Relaxed surfaces of CuInPb2 (Ccce)

Miller indices refer to the conventional cell with roughly a = 6.5 Å, b = 18.5 Å, c = 6.5 Å. A slab's termination, or an adsorbate's site, needn't be the most stable one. Unless it was free, the lattice is the bulk crystal's, which may come from another functional.

A (010) slab (8 Cu, 8 In and 16 Pb atoms), relaxed in r2SCAN:
32
Lattice="6.4862 0 0 0 6.5084 0 0 0 30.2842" pbc="T T F"
Pb 1.888 1.388 7.236
Pb 5.131 1.866 7.236
Pb 1.355 4.642 7.236
Pb 4.598 5.12 7.236
Cu 0 0 8.962
Cu 3.243 3.254 8.962
In 1.622 1.631 10.423
In 4.865 1.623 10.423
In 1.621 4.885 10.423
In 4.864 4.878 10.423
Cu 3.243 0 11.95
Cu 0 3.254 11.95
Pb 1.201 1.225 13.61
Pb 4.444 2.029 13.61
Pb 2.042 4.479 13.61
Pb 5.285 5.283 13.61
Pb 5.285 1.225 16.675
Pb 2.042 2.029 16.675
Pb 4.444 4.479 16.675
Pb 1.201 5.283 16.675
Cu 3.243 0 18.334
Cu 0 3.254 18.334
In 1.621 1.623 19.862
In 4.864 1.631 19.862
In 1.622 4.878 19.862
In 4.865 4.885 19.862
Cu 0 0 21.322
Cu 3.243 3.254 21.322
Pb 4.598 1.388 23.048
Pb 1.355 1.866 23.048
Pb 5.131 4.642 23.048
Pb 1.888 5.12 23.048

A (010) slab (4 Cu, 4 In and 8 Pb atoms), relaxed in r2SCAN:
16
Lattice="6.4862 0 0 0 6.5084 0 0 0 20.8004" pbc="T T F"
Pb 1.878 1.406 7.175
Pb 5.121 1.848 7.175
Pb 1.365 4.661 7.175
Pb 4.608 5.102 7.175
Cu 0 0 8.927
Cu 3.243 3.254 8.927
In 1.622 1.631 10.4
In 4.865 1.623 10.4
In 1.622 4.885 10.4
In 4.865 4.877 10.4
Cu 3.243 0 11.873
Cu 0 3.254 11.873
Pb 1.365 1.406 13.625
Pb 4.608 1.848 13.625
Pb 1.878 4.661 13.625
Pb 5.121 5.102 13.625

A (010) slab with H added as an adsorbate (4 Cu, 1 H, 4 In and 8 Pb atoms), relaxed in r2SCAN with the first 10 atoms held:
17
Lattice="6.4862 0 0 0 6.5084 0 0 0 20.8004" pbc="T T F"
Pb 1.878 1.406 5.925
Pb 5.121 1.848 5.925
Pb 1.365 4.661 5.925
Pb 4.608 5.102 5.925
Cu 0 0 7.677
Cu 3.243 3.254 7.677
In 1.622 1.631 9.15
In 4.865 1.623 9.15
In 1.622 4.885 9.15
In 4.865 4.877 9.15
Cu 6.481 3.228 10.622
Cu 3.205 0.024 10.667
H 1.481 3.671 11.081
Pb 5.287 5.237 12.301
Pb 1.219 1.246 12.399
Pb 4.513 1.99 12.354
Pb 2.195 4.692 12.776

A (010) slab with H added as an adsorbate (4 Cu, 1 H, 4 In and 8 Pb atoms), relaxed in r2SCAN with the first 10 atoms held:
17
Lattice="6.4862 0 0 0 6.5084 0 0 0 20.8004" pbc="T T F"
Pb 1.878 1.406 5.925
Pb 5.121 1.848 5.925
Pb 1.365 4.661 5.925
Pb 4.608 5.102 5.925
Cu 0 0 7.677
Cu 3.243 3.254 7.677
In 1.622 1.631 9.15
In 4.865 1.623 9.15
In 1.622 4.885 9.15
In 4.865 4.877 9.15
Cu 3.246 0.015 10.615
Cu 0.018 3.25 10.611
Pb 2.28 2.307 12.18
Pb 5.317 1.41 12.326
Pb 4.787 4.77 12.413
Pb 1.44 5.401 12.407
H 1.3 1.151 13.374

A (010) slab with H added as an adsorbate (4 Cu, 1 H, 4 In and 8 Pb atoms), relaxed in r2SCAN with the first 10 atoms held:
17
Lattice="6.4862 0 0 0 6.5084 0 0 0 20.8004" pbc="T T F"
Pb 1.878 1.406 5.925
Pb 5.121 1.848 5.925
Pb 1.365 4.661 5.925
Pb 4.608 5.102 5.925
Cu 0 0 7.677
Cu 3.243 3.254 7.677
In 1.622 1.631 9.15
In 4.865 1.623 9.15
In 1.622 4.885 9.15
In 4.865 4.877 9.15
Cu 6.478 3.234 10.603
Cu 3.273 0.044 10.677
H 0.305 1.771 11.226
Pb 2.004 4.456 12.233
Pb 4.485 1.99 12.403
Pb 5.277 5.188 12.354
Pb 1.427 1.021 12.813

A (010) slab (4 Cu, 4 In and 8 Pb atoms), relaxed in r2SCAN with the first 10 atoms held:
16
Lattice="6.4862 0 0 0 6.5084 0 0 0 20.8004" pbc="T T F"
Pb 1.878 1.406 5.925
Pb 5.121 1.848 5.925
Pb 1.365 4.661 5.925
Pb 4.608 5.102 5.925
Cu 0 0 7.677
Cu 3.243 3.254 7.677
In 1.622 1.631 9.15
In 4.865 1.623 9.15
In 1.622 4.885 9.15
In 4.865 4.877 9.15
Cu 6.482 3.255 10.608
Cu 3.245 6.508 10.61
Pb 1.257 1.276 12.347
Pb 4.503 1.983 12.33
Pb 1.98 4.536 12.344
Pb 5.232 5.233 12.352
